Relaxed structures from a DFT study of interstitial H in a stack of amorphous HfO2 between TiN(001) electrodes

They can include metastable forms and reference structures, such as a clean host or a free molecule. Learned potentials proposed many of the starting structures, and made any amorphous part.

A periodic cell (HHf53N65O106Ti65), relaxed in HSE06:
290
Lattice="10.79 0 0 0 10.79 0 -0.3902 -0.1193 27.2244" pbc="T T T"
Ti 4.086 3.236 0.001
N 10.292 4.457 0.005
N 5.315 7.784 0.023
N 9.404 8.655 0.013
N 0.327 0.307 0.077
Ti 2.385 0.717 0.058
N 4.48 1.149 0.1
Ti 6.548 1.679 0.076
N 8.615 1.986 0.097
Ti 10.692 2.265 0.123
Ti 8.131 4.079 0.077
Ti 1.656 4.894 0.084
Ti 5.658 5.709 0.061
N 7.782 6.151 0.091
Ti 9.875 6.594 0.075
N 1.145 6.934 0.058
Ti 3.229 7.345 0.07
Ti 7.349 8.108 0.085
Ti 0.701 9.073 0.127
Ti 4.908 9.883 0.095
Ti 9.067 10.75 0.135
Ti 2.838 9.431 2.038
N 2.392 0.728 2.135
N 10.697 2.392 2.12
Ti 1.984 2.797 2.104
N 4.05 3.229 2.091
Ti 6.134 3.586 2.078
N 8.197 4.054 2.124
Ti 10.28 4.5 2.091
N 1.57 4.864 2.113
Ti 3.603 5.332 2.07
N 5.713 5.709 2.102
N 3.227 7.359 2.125
N 7.37 8.202 2.121
Ti 9.457 8.566 2.059
Ti 6.897 10.339 2.054
N 9.042 10.702 2.15
Ti 0.327 0.329 2.191
Ti 4.48 1.107 2.154
N 6.547 1.569 2.156
Ti 8.636 2.014 2.172
Ti 7.815 6.1 2.18
N 9.862 6.539 2.154
Ti 1.135 6.913 2.163
Ti 5.316 7.816 2.171
N 0.748 9.026 2.164
N 4.869 9.853 2.154
N 4.464 1.137 4.234
N 8.616 1.959 4.236
Ti 10.698 2.339 4.17
N 1.986 2.793 4.228
Ti 4.061 3.256 4.198
N 6.124 3.626 4.213
Ti 8.178 4.035 4.212
N 10.28 4.458 4.214
Ti 1.614 4.851 4.17
N 3.629 5.284 4.214
Ti 5.656 5.724 4.213
N 7.79 6.126 4.226
N 1.152 6.953 4.221
Ti 3.236 7.364 4.225
N 5.305 7.779 4.203
N 9.451 8.608 4.24
Ti 0.735 9.078 4.211
N 2.815 9.442 4.234
Ti 4.87 9.803 4.247
N 6.954 10.265 4.227
N 0.33 0.309 4.263
Ti 2.381 0.712 4.284
Ti 6.556 1.504 4.287
Ti 9.877 6.568 4.289
Ti 7.365 8.232 4.258
Ti 9.061 10.669 4.289
Ti 5.337 7.789 6.25
Ti 0.295 0.315 6.34
N 2.376 0.744 6.348
N 6.551 1.548 6.33
Ti 8.581 1.998 6.305
Ti 1.969 2.772 6.329
N 4.043 3.199 6.301
Ti 6.104 3.585 6.306
N 8.203 4.028 6.325
Ti 10.318 4.49 6.309
N 1.561 4.862 6.343
N 5.716 5.695 6.288
Ti 7.841 6.078 6.297
N 9.87 6.51 6.344
Ti 1.091 6.936 6.268
N 3.224 7.353 6.301
N 7.399 8.184 6.338
N 0.726 9.028 6.33
N 4.888 9.854 6.34
Ti 4.476 1.176 6.357
N 10.683 2.374 6.365
Ti 3.623 5.215 6.377
Ti 9.488 8.546 6.384
Ti 2.786 9.475 6.429
Ti 6.964 10.284 6.386
N 9.028 10.678 6.374
Ti 3.248 7.324 8.238
N 6.124 3.61 8.328
Ti 5.698 5.738 8.321
Ti 2.297 0.748 8.383
Ti 6.582 1.48 8.357
N 1.944 2.814 8.407
Ti 4.061 3.316 8.365
Ti 8.194 3.945 8.364
N 10.282 4.437 8.398
N 7.799 6.086 8.438
Ti 9.942 6.501 8.382
N 1.158 6.956 8.37
N 5.309 7.782 8.372
Ti 7.348 8.233 8.365
Ti 0.763 8.979 8.383
Ti 4.894 9.751 8.369
Ti 9.065 10.683 8.429
N 0.322 0.31 8.514
N 4.435 1.159 8.512
N 8.584 1.937 8.454
Ti 10.645 2.436 8.531
Ti 1.531 4.847 8.478
N 3.631 5.327 8.505
N 9.493 8.592 8.523
N 2.831 9.389 8.533
N 6.946 10.215 8.551
O 5.73 5.739 10.344
O 8.153 4.013 10.369
O 7.616 8.11 10.432
O 10.364 2.24 10.459
O 4.079 3.326 10.512
O 1.672 5.174 10.519
O 9.792 6.468 10.52
O 0.748 9.217 10.498
O 2.429 0.561 10.572
O 6.534 1.291 10.554
Hf 7.693 5.95 10.609
O 4.794 10.038 10.594
O 9.005 10.587 10.65
Hf 4.43 1.401 10.676
Hf 3.77 5.323 10.703
Hf 2.841 9.238 10.662
O 3.42 7.36 11.11
Hf 9.714 8.459 11.132
Hf 0.278 0.537 11.213
Hf 6.769 9.847 11.246
Hf 8.286 2.228 11.277
Hf 0.577 5.51 12.166
O 5.688 8.457 12.512
O 7.615 6.113 12.647
O 8.319 8.969 12.61
O 4.128 1.612 12.734
O 7.225 3.078 12.739
O 10.539 7.352 12.696
O 1.275 1.306 12.777
O 9.576 1.497 12.764
O 9.985 4.226 12.795
O 4.237 5.359 12.76
O 2.652 9.254 12.809
O -0.138 9.861 12.797
O 6.964 0.247 12.921
O 1.897 3.924 12.934
Hf 3.953 7.43 13.279
O 1.922 6.57 13.491
Hf 3.753 3.571 13.685
Hf 2.77 0.422 13.771
Hf 7.159 7.769 13.801
Hf 8.937 10.616 13.795
Hf 0.364 2.849 13.904
Hf 7.738 4.521 13.913
Hf 0.887 8.376 14.073
O 5.447 7.131 14.66
Hf 6.081 0.683 14.774
O 2.425 2.181 14.823
O 4.398 10.266 14.754
O 7.316 9.412 14.99
O 8.024 1.18 15.129
O 4.972 2.313 15.113
O 0.54 4.627 15.078
O 6.228 4.67 15.142
O 1.687 10.106 15.147
O 2.92 7.853 15.189
O 8.969 3.875 15.339
O 8.096 6.545 15.309
O 9.799 9.647 15.402
O -0.115 1.55 15.466
O 3.392 4.501 15.459
Hf 1.97 5.947 15.737
O 0.277 7.185 15.657
Hf 9.899 5.427 16.427
Hf 6.242 6.226 16.392
Hf 3.724 9.37 16.465
Hf 8.992 2.287 16.597
Hf 3.542 2.626 16.602
Hf 0.389 10.654 16.639
O 6.244 0.005 16.738
Hf 8.049 9.646 16.907
O 3.304 0.673 17.062
H 0.807 5.363 17.096
O 4.864 7.805 17.111
O 9.337 0.477 17.45
O 7.347 2.444 17.666
O 10.193 3.606 17.66
O 7.682 5.285 17.734
O 1.966 9.358 17.719
O 5.03 5.246 17.843
O 2.29 6.62 17.804
O 7.299 7.898 17.86
O 4.931 2.547 18.041
O 2.385 3.673 17.987
O 10.154 9.164 17.99
O 1.048 1.134 18.113
O 10.076 6.514 18.302
O 4.494 9.891 18.488
Hf 0.816 7.821 18.623
Hf 5.979 0.857 18.66
Hf 6.4 3.883 18.698
O 7.576 10.419 18.85
Hf 2.695 0.136 19.042
Hf 3.314 5.29 18.98
Hf 0.702 2.909 19.114
Hf 5.433 8.129 19.06
Hf 8.342 6.544 19.399
Hf 9.52 10.417 19.582
O 9.794 1.622 19.851
O 3.879 7.066 20.036
O 6.862 2.144 20.067
O 6.428 6.689 20.125
O 0.715 10.017 20.106
O 4.46 1.032 20.201
O 8.683 8.518 20.21
O 4.712 4.251 20.259
O 7.613 4.574 20.261
O 1.965 1.654 20.42
O 2.081 4.375 20.428
O 10.342 3.89 20.503
O 1.188 7.104 20.464
O 5.975 9.374 20.627
O 3.067 9.673 20.777
Hf 8.557 2.843 20.868
O 9.379 6.277 21.224
Hf 3.443 2.867 21.496
Hf 0.46 5.378 21.527
Hf 5.761 5.416 21.685
Hf 1.519 -0.009 21.831
Hf 2.817 7.654 21.806
Hf 4.728 10.465 21.813
O 9.069 10.634 21.822
Hf 7.669 9.078 21.853
O 3.299 0.979 22.555
O 4.969 3.537 22.725
O 4.195 6.2 22.725
O 6.668 7.262 22.676
O 8.46 2.397 22.775
O 4.288 8.7 22.811
O 1.746 6.234 22.86
O 1.731 9.145 22.948
O 2.228 3.548 22.979
O 7.085 4.808 23.036
O 6.443 10.389 22.984
O 0.554 1.197 23.084
O 10.087 4.822 23.139
Hf 8.556 6.213 23.076
O 8.995 8.217 23.134
Hf 9.438 0.992 23.59
Hf 2.962 5.239 24.327
Hf 5.172 7.568 24.319
Hf 5.932 3.617 24.611
Hf 1.719 2.393 24.679
O 5.127 5.565 25.03
O 3.091 7.267 25.022
Hf 2.326 9.284 24.999
O 8.568 10.531 24.978
O 6.115 1.634 25.099
O 10.356 2.313 25.084
O 3.613 3.311 25.131
Hf 9.846 4.322 25.134
O 9.26 6.393 25.079
Hf 9.21 8.477 25.14
Hf 6.397 10.465 25.091
O 2.136 0.519 25.212
O 1.198 4.549 25.181
O 6.937 8.286 25.164
O 4.546 9.546 25.168
O 7.857 3.907 25.278
O 0.344 8.946 25.251
N 1.613 2.635 27.095
N 5.723 3.569 27.079
N 3.239 5.186 27.173
N 2.432 9.308 27.155
N 6.574 10.211 27.206

A periodic cell (HHf53N65O106Ti65), relaxed in HSE06:
290
Lattice="10.79 0 0 0 10.79 0 -0.3902 -0.1193 27.2244" pbc="T T T"
Ti 4.089 3.231 0.026
N 10.292 4.45 0.024
N 5.315 7.785 0.015
N 9.397 8.656 0.023
N 0.328 0.305 0.08
Ti 2.384 0.71 0.074
N 4.483 1.146 0.093
Ti 6.555 1.676 0.083
N 8.617 1.984 0.1
Ti 10.69 2.261 0.141
Ti 8.13 4.083 0.099
Ti 1.656 4.906 0.095
Ti 5.657 5.715 0.071
N 7.783 6.149 0.092
Ti 9.875 6.593 0.08
N 1.142 6.933 0.064
Ti 3.231 7.338 0.083
Ti 7.345 8.106 0.098
Ti 0.693 9.068 0.134
Ti 4.91 9.886 0.106
Ti 9.07 10.752 0.146
Ti 2.833 9.437 2.04
N 2.394 0.73 2.146
N 10.696 2.394 2.137
Ti 1.978 2.792 2.108
N 4.054 3.23 2.093
Ti 6.146 3.594 2.083
N 8.202 4.056 2.143
Ti 10.278 4.505 2.099
N 1.571 4.868 2.121
Ti 3.608 5.33 2.061
N 5.715 5.712 2.107
N 3.227 7.364 2.131
N 7.372 8.205 2.132
Ti 9.463 8.569 2.066
Ti 6.904 10.333 2.058
Ti 0.325 0.326 2.195
Ti 4.484 1.109 2.152
N 6.55 1.57 2.161
Ti 8.64 2.014 2.171
Ti 7.808 6.111 2.18
N 9.862 6.543 2.163
Ti 1.139 6.921 2.173
Ti 5.315 7.82 2.174
N 0.748 9.028 2.173
N 4.871 9.857 2.161
N 9.042 10.702 2.161
N 4.468 1.146 4.241
N 8.617 1.968 4.248
Ti 10.701 2.349 4.186
N 1.991 2.8 4.232
Ti 4.064 3.255 4.172
N 6.128 3.63 4.221
Ti 8.18 4.038 4.218
N 10.283 4.466 4.223
Ti 1.624 4.86 4.176
N 3.634 5.29 4.221
Ti 5.658 5.724 4.215
N 7.794 6.129 4.237
N 1.154 6.958 4.224
Ti 3.241 7.371 4.223
N 5.309 7.786 4.208
Ti 0.737 9.085 4.219
N 2.817 9.45 4.237
Ti 4.875 9.819 4.245
N 6.957 10.272 4.237
N 0.33 0.318 4.274
Ti 2.387 0.719 4.282
Ti 6.561 1.513 4.295
Ti 9.879 6.572 4.301
Ti 7.367 8.237 4.267
N 9.454 8.615 4.251
Ti 9.057 10.681 4.311
N 2.382 0.757 6.344
N 6.554 1.558 6.332
Ti 8.584 2.01 6.342
Ti 1.979 2.791 6.33
N 4.049 3.211 6.301
Ti 6.105 3.6 6.316
N 8.206 4.041 6.327
Ti 10.321 4.502 6.318
N 1.565 4.873 6.342
N 5.723 5.703 6.29
Ti 7.838 6.089 6.317
N 9.873 6.521 6.348
Ti 1.098 6.946 6.268
N 3.231 7.363 6.298
Ti 5.346 7.794 6.256
N 7.404 8.194 6.341
N 0.73 9.039 6.334
N 4.894 9.864 6.34
Ti 0.301 0.325 6.359
Ti 4.48 1.194 6.372
N 10.688 2.387 6.374
Ti 3.635 5.22 6.401
Ti 9.489 8.56 6.401
Ti 2.793 9.482 6.433
Ti 6.967 10.285 6.399
N 9.032 10.688 6.382
Ti 3.253 7.345 8.226
N 6.126 3.624 8.345
Ti 5.696 5.745 8.326
Ti 2.309 0.761 8.377
Ti 6.577 1.501 8.357
N 1.96 2.828 8.412
Ti 4.05 3.332 8.382
Ti 8.205 3.961 8.368
N 10.286 4.457 8.406
Ti 9.959 6.501 8.377
N 1.17 6.967 8.38
N 5.312 7.789 8.384
Ti 7.34 8.235 8.36
Ti 0.779 8.981 8.38
Ti 4.903 9.76 8.367
Ti 9.07 10.71 8.421
N 4.441 1.167 8.513
N 8.587 1.951 8.518
Ti 10.662 2.468 8.5
Ti 1.546 4.873 8.462
N 3.631 5.351 8.512
N 7.806 6.104 8.457
N 2.839 9.413 8.52
N 0.33 0.33 8.553
N 9.506 8.605 8.567
N 6.952 10.227 8.578
O 8.192 4.04 10.409
O 5.737 5.755 10.386
O 7.618 8.131 10.443
O 10.409 2.29 10.481
O 0.762 9.222 10.488
O 2.449 0.568 10.581
O 6.535 1.298 10.555
Hf 4.442 1.427 10.643
O 4.065 3.353 10.565
O 1.67 5.187 10.565
Hf 7.691 5.972 10.589
O 9.815 6.467 10.563
Hf 2.851 9.25 10.618
O 4.801 10.056 10.619
Hf 3.77 5.347 10.671
O 9.006 10.654 10.666
Hf 0.32 0.553 11.127
Hf 9.71 8.485 11.063
Hf 8.333 2.206 11.174
O 3.428 7.387 11.17
Hf 6.786 9.893 11.195
Hf 0.557 5.586 12.154
O 5.705 8.476 12.516
O 8.346 9 12.592
O 1.319 1.32 12.74
O 4.164 1.651 12.746
O 7.282 3.045 12.706
O 7.66 6.138 12.685
O 10.555 7.433 12.679
O -0.108 9.935 12.744
O 9.619 1.563 12.768
O 4.213 5.399 12.786
O 2.625 9.268 12.828
O 6.983 0.255 12.917
O 10.032 4.341 13.033
O 1.852 3.991 13.051
Hf 3.968 7.474 13.233
O 1.88 6.587 13.543
Hf 2.834 0.424 13.728
Hf 3.761 3.604 13.673
Hf 0.398 2.752 13.839
Hf 7.803 4.48 13.839
Hf 7.17 7.815 13.774
Hf 8.969 10.648 13.757
Hf 0.817 8.502 14.049
Hf 6.128 0.752 14.742
O 5.463 7.203 14.675
O 4.453 10.309 14.737
O 2.452 2.186 14.811
O 7.421 9.453 14.993
O 8.061 1.261 15.08
O 5.006 2.376 15.11
O 6.284 4.746 15.078
O 2.934 7.904 15.189
O 10.01 9.568 15.233
O 1.784 10.164 15.182
O 8.935 3.982 15.435
O 8.133 6.663 15.412
O -0.074 1.582 15.474
O 3.398 4.553 15.466
O 0.229 7.045 15.644
O 0.627 4.518 15.657
Hf 2.077 6.085 15.656
H 0.684 3.913 16.424
Hf 9.617 5.65 16.444
Hf 6.18 6.24 16.377
Hf 3.742 9.43 16.448
Hf 9.011 2.316 16.613
Hf 3.563 2.625 16.589
Hf 0.403 10.645 16.628
O 6.256 0.022 16.723
Hf 7.994 9.631 16.957
O 3.298 0.688 17.084
O 4.759 7.766 17.123
O 9.314 0.429 17.327
O 7.374 2.472 17.674
O 10.248 3.57 17.71
O 7.698 5.323 17.705
O 2.052 6.421 17.719
O 1.979 9.298 17.719
O 5.005 5.215 17.812
O 7.214 7.906 17.87
O 4.948 2.539 18.03
O 2.353 3.599 17.967
O 10.123 9.132 17.977
O 1.018 1.059 18.146
O 10.048 6.486 18.294
O 4.511 9.889 18.458
Hf 5.963 0.851 18.671
Hf 6.39 3.886 18.698
Hf 0.792 7.83 18.657
O 7.589 10.443 18.858
Hf 3.273 5.224 18.974
Hf 2.7 0.106 19.059
Hf 5.364 8.089 19.067
Hf 0.69 2.845 19.171
Hf 8.31 6.533 19.461
Hf 9.513 10.382 19.633
O 9.753 1.586 19.819
O 3.778 7.032 19.948
O 6.821 2.147 20.064
O 6.369 6.624 20.096
O 0.698 9.932 20.111
O 4.445 0.992 20.18
O 4.684 4.232 20.238
O 7.626 4.552 20.238
O 8.649 8.477 20.206
O 1.954 1.594 20.434
O 2.056 4.324 20.413
O 1.151 7.058 20.466
O 10.335 3.82 20.56
O 5.97 9.335 20.605
O 3.063 9.629 20.754
Hf 8.533 2.811 20.872
O 9.365 6.241 21.233
Hf 3.429 2.836 21.541
Hf 0.441 5.335 21.559
Hf 5.739 5.368 21.715
Hf 1.516 -0.056 21.85
Hf 2.789 7.62 21.821
Hf 4.727 10.419 21.81
O 9.058 10.6 21.785
Hf 7.652 9.055 21.881
O 3.303 0.934 22.543
O 4.963 3.513 22.715
O 4.165 6.168 22.699
O 6.659 7.217 22.656
O 8.432 2.349 22.763
O 4.299 8.655 22.775
O 1.726 6.207 22.868
O 1.743 9.1 22.945
O 2.209 3.518 22.985
O 7.089 4.763 23.024
O 6.434 10.361 22.97
O 0.541 1.147 23.074
Hf 8.538 6.187 23.107
O 8.984 8.193 23.132
O 10.068 4.799 23.152
Hf 9.443 0.996 23.627
Hf 5.162 7.561 24.334
Hf 2.955 5.236 24.369
Hf 1.721 2.392 24.742
Hf 5.932 3.597 24.656
O 5.128 5.564 25.01
O 3.092 7.261 25.008
Hf 2.318 9.278 25.044
O 8.561 10.515 24.962
O 6.119 1.618 25.089
O 10.343 2.305 25.073
O 3.612 3.309 25.125
O 9.255 6.383 25.087
O 6.931 8.277 25.146
O 4.539 9.535 25.148
Hf 6.391 10.446 25.108
O 2.133 0.511 25.205
Hf 9.842 4.323 25.168
O 1.188 4.557 25.186
Hf 9.206 8.467 25.156
O 0.335 8.943 25.243
O 7.856 3.904 25.276
N 1.613 2.633 27.079
N 5.723 3.567 27.068
N 3.24 5.187 27.15
N 2.432 9.304 27.167
N 6.576 10.208 27.209
